Relaxed structures: P4/mmm MnPd(110) on I4/mcm Co2B(110)

2 cells of MnPd(110) on 2 of Co2B(110), with [1-10] along [1-1-1]; the film is strained by +3.5% and −1.5% in the plane and −1.1% along its normal. The learned potential PET-MAD placed the film on the substrate, for up to three pairs of terminations. DFT then relaxed up to 6 Å on each side of the interface, with the rest of the substrate held and the rest of the film rigid, and the same atoms of each slab alone.

The strained slab of P4/mmm MnPd(110) alone (12 Mn and 12 Pd atoms), relaxed in r2SCAN+rVV10:
24
Lattice="4.0712 0 0 0.3521 7.2435 0 0 0 23.04" pbc="T T F"
Mn 2.578 0.87 6.511
Mn 2.755 4.492 6.511
Pd 0.631 2.681 6.616
Pd 0.807 6.303 6.616
Mn 0.543 0.87 8.515
Pd 2.667 2.681 8.53
Mn 0.719 4.492 8.515
Pd 2.843 6.303 8.53
Mn 2.579 0.87 10.515
Pd 0.631 2.681 10.517
Mn 2.755 4.492 10.515
Pd 0.807 6.303 10.517
Mn 0.543 0.87 12.514
Pd 2.667 2.681 12.514
Mn 0.719 4.492 12.514
Pd 2.843 6.303 12.514
Mn 2.579 0.87 14.501
Pd 0.631 2.681 14.501
Mn 2.755 4.492 14.501
Pd 0.807 6.303 14.501
Mn 0.543 0.87 16.488
Pd 2.667 2.681 16.488
Mn 0.719 4.492 16.488
Pd 2.843 6.303 16.488

The interface (16 B, 32 Co, 12 Mn and 12 Pd atoms), relaxed in r2SCAN+rVV10:
72
Lattice="4.0712 0 0 0.3521 7.2435 0 0 0 38.4" pbc="T T F"
Co 0.622 2.106 6.954
Co 2.695 3.326 6.954
Co 2.834 5.728 6.954
Co 0.836 6.948 6.954
Co 2.588 0.905 8.124
Co 0.729 4.527 8.124
B 0.553 0.905 8.691
B 1.659 2.716 8.691
B 2.765 4.527 8.691
B 3.87 6.338 8.691
Co 3.694 2.716 9.258
Co 1.835 6.338 9.258
Co 3.588 0.295 10.428
Co 1.589 1.516 10.428
Co 1.728 3.917 10.428
Co 3.801 5.137 10.428
Co 3.694 2.716 11.599
Co 1.835 6.338 11.599
B 0.553 0.905 12.165
B 1.659 2.716 12.165
B 2.765 4.527 12.165
B 3.87 6.338 12.165
Co 2.588 0.905 12.732
Co 0.729 4.527 12.732
Co 0.622 2.106 13.903
Co 2.695 3.326 13.903
Co 2.834 5.728 13.903
Co 0.836 6.948 13.903
Co 2.593 0.9 15.071
Co 0.724 4.532 15.072
B 0.561 0.902 15.642
B 1.659 2.716 15.634
B 2.757 4.528 15.643
B 3.871 6.337 15.647
Co 3.695 2.716 16.205
Co 1.836 6.337 16.225
Co 3.626 0.288 17.379
Co 1.607 1.52 17.37
Co 1.711 3.91 17.371
Co 3.764 5.144 17.381
Co 3.695 2.715 18.533
Co 1.845 6.333 18.59
B 0.67 1.01 19.169
B 1.654 2.715 19.183
B 2.636 4.399 19.177
B 3.887 6.354 19.168
Co 2.699 0.904 19.544
Co 0.606 4.538 19.543
Pd 3.681 2.734 21.322
Pd 3.866 6.355 21.41
Mn 1.428 0.901 21.503
Mn 1.876 4.577 21.504
Mn 3.573 0.936 23.393
Pd 1.651 2.737 23.447
Mn 3.799 4.537 23.394
Pd 1.828 6.36 23.488
Mn 1.559 0.931 25.428
Pd 3.687 2.737 25.435
Mn 1.745 4.545 25.428
Pd 3.864 6.36 25.441
Mn 3.6 0.927 27.429
Pd 1.653 2.738 27.429
Mn 3.776 4.549 27.429
Pd 1.829 6.36 27.429
Mn 1.565 0.927 29.416
Pd 3.688 2.738 29.416
Mn 1.741 4.549 29.416
Pd 3.864 6.36 29.416
Mn 3.6 0.927 31.404
Pd 1.653 2.738 31.404
Mn 3.776 4.549 31.404
Pd 1.829 6.36 31.404
